Relaxed structures: Cmc21 Bi2SiO5(100) on Fd-3m Si(100)

1 cell of Bi2SiO5(100) on 2 of Si(100), with [010] along [001]; the film is strained by +2.3% and −0.7% in the plane and −0.2% along its normal. The learned potential PET-MAD placed the film on the substrate, for up to three pairs of terminations. DFT then relaxed up to 6 Å on each side of the interface, with the rest of the substrate held and the rest of the film rigid, and the same atoms of each slab alone.

The interface (12 Bi, 4 H, 30 O and 40 Si atoms), relaxed in r2SCAN+rVV10:
86
Lattice="3.8403 3.8403 0 -3.8403 3.8403 0 0 0 60.48" pbc="T T F"
H -1.918 5.5 6.524
H 1.923 5.5 6.524
H -1.926 3.691 7.673
H 1.915 3.691 7.673
Si -1.92 2.223 7.897
Si 1.92 2.223 7.897
Si -0.001 1.895 9.188
Si -0.001 5.736 9.188
Si 0 3.818 10.545
Si 0 7.658 10.545
Si -1.921 3.842 11.901
Si 1.92 3.842 11.901
Si -1.92 1.92 13.255
Si 1.92 1.92 13.255
Si 0 1.92 14.613
Si 0 5.76 14.613
Si 0 0 15.971
Si 0 3.84 15.971
Si -1.92 3.84 17.329
Si 1.92 3.84 17.329
Si -1.92 1.92 18.686
Si 1.92 1.92 18.686
Si 0 1.92 20.044
Si 0 5.76 20.044
Si 0 0 21.402
Si 0 3.84 21.402
Si -1.92 3.84 22.76
Si 1.92 3.84 22.76
Si -1.92 1.92 24.117
Si 1.92 1.92 24.117
Si -0.003 1.926 25.496
Si 0.001 5.764 25.455
Si -0.002 3.877 26.834
Si -0.001 7.657 26.829
Si -1.926 3.886 28.193
Si 1.922 3.864 28.191
Si -1.624 1.958 29.503
Si 1.611 1.96 29.534
O -0.015 1.944 29.975
O 1.365 5.757 30.891
Bi -0.601 5.528 31.824
Bi -0.495 0.86 32.643
O -2.758 3.984 33.889
O 1.722 4.709 33.929
O 1.301 2.411 35.17
Si 1.077 4.045 35.249
O -0.521 4.427 35.192
Si -2.155 4.644 35.233
O -2.664 4.028 36.629
O 1.695 4.532 36.651
Bi -0.902 2.554 37.723
Bi -0.66 6.628 37.719
O -0.651 0.701 38.992
O 1.27 2.621 39.015
O -0.738 4.453 39.013
O 1.183 6.373 38.994
Bi 1.018 4.47 40.285
Bi -2.584 4.707 40.287
O -0.194 2.646 41.388
O -0.765 5.908 41.393
Si -0.836 2.152 42.779
O -2.445 2.576 42.78
O 3.148 4.326 42.782
Si -0.274 6.559 42.78
O -0.19 2.65 44.166
O -0.763 5.908 44.167
Bi 1.018 4.474 45.275
Bi -2.58 4.708 45.272
O 1.269 2.621 46.545
O -0.738 4.453 46.546
O -0.65 0.701 46.567
O 1.182 6.374 46.566
Bi -0.903 2.55 47.837
Bi -0.664 6.627 47.839
O -2.576 4.139 48.87
O 1.579 4.453 48.867
Si 1.09 4.065 50.353
Si -2.184 4.631 50.354
O 1.23 2.397 50.53
O -0.515 4.494 50.53
O -2.83 3.724 51.519
O 1.996 4.715 51.517
Bi -1.081 2.411 52.92
Bi -0.53 6.798 52.915
O -0.215 0.842 53.944
O 1.033 5.929 53.944

The strained slab of Cmc21 Bi2SiO5(100) alone (12 Bi, 30 O and 6 Si atoms), relaxed in r2SCAN+rVV10:
48
Lattice="3.8403 3.8403 0 -3.8403 3.8403 0 0 0 35.84" pbc="T T F"
O -2.263 2.644 6.657
Bi 0.717 4.649 7.069
O -1.188 5.441 7.337
Bi -3.023 4.43 7.412
O 1.552 4.587 8.963
O -2.869 3.797 9.339
O 1.204 2.382 10.367
Si 1.02 4.029 10.396
O -0.574 4.43 10.491
Si -2.205 4.646 10.548
O 1.77 4.563 11.712
O -2.678 4.099 11.981
Bi -0.933 2.578 12.948
Bi -0.691 6.652 12.944
O -0.683 0.725 14.217
O 1.238 2.645 14.239
O -0.77 4.478 14.238
O 1.151 6.397 14.218
Bi 0.986 4.495 15.51
Bi -2.616 4.731 15.511
O -0.226 2.67 16.613
O -0.797 5.932 16.617
Si -0.868 2.176 18.003
O -2.476 2.6 18.004
O 3.116 4.35 18.006
Si -0.306 6.583 18.005
O -0.222 2.674 19.39
O -0.795 5.932 19.392
Bi 0.987 4.498 20.5
Bi -2.612 4.732 20.496
O -0.682 0.725 21.792
O 1.238 2.645 21.769
O -0.769 4.477 21.771
O 1.15 6.398 21.79
Bi -0.934 2.574 23.062
Bi -0.696 6.652 23.064
O -2.607 4.163 24.094
O 1.547 4.477 24.091
Si 1.058 4.089 25.577
Si -2.216 4.655 25.578
O 1.198 2.421 25.754
O -0.547 4.518 25.754
O -2.861 3.748 26.744
O 1.964 4.739 26.741
Bi -1.112 2.435 28.144
Bi -0.561 6.822 28.139
O -0.247 0.866 29.168
O 1.001 5.953 29.168
